Relaxed point defects in Sm5BiPt2 (I4/mcm)

Each is one defect in a periodic cell, named by the atoms that it adds and removes. Nearby atoms may have rearranged, and its site needn't be the most stable one. Unless it was free, the lattice is the bulk crystal's, which may come from another functional.

One interstitial H atom (Bi2HPt4Sm10), relaxed in r2SCAN with the lattice free:
17
Lattice="-7.9842 0 0 0 -7.9842 0 11.9763 11.9763 6.9534" pbc="T T T"
Pt -2.882 -6.771 0.014
Pt -5.098 -1.003 0.014
Sm 1.234 -2.655 1.866
Sm -2.751 -1.134 1.902
Sm 2.755 1.344 1.902
Sm -1.23 2.865 1.866
Bi 0.002 0.105 3.476
H 3.994 0.105 3.476
Bi 3.994 4.097 3.476
Sm 5.233 1.344 5.05
Sm 2.755 6.85 5.05
Sm 1.234 2.865 5.086
Sm 6.754 5.329 5.086
Pt 5.102 6.981 6.937
Pt 10.87 9.197 6.937
Sm 3.994 4.097 6.953
Sm 7.986 8.089 6.953
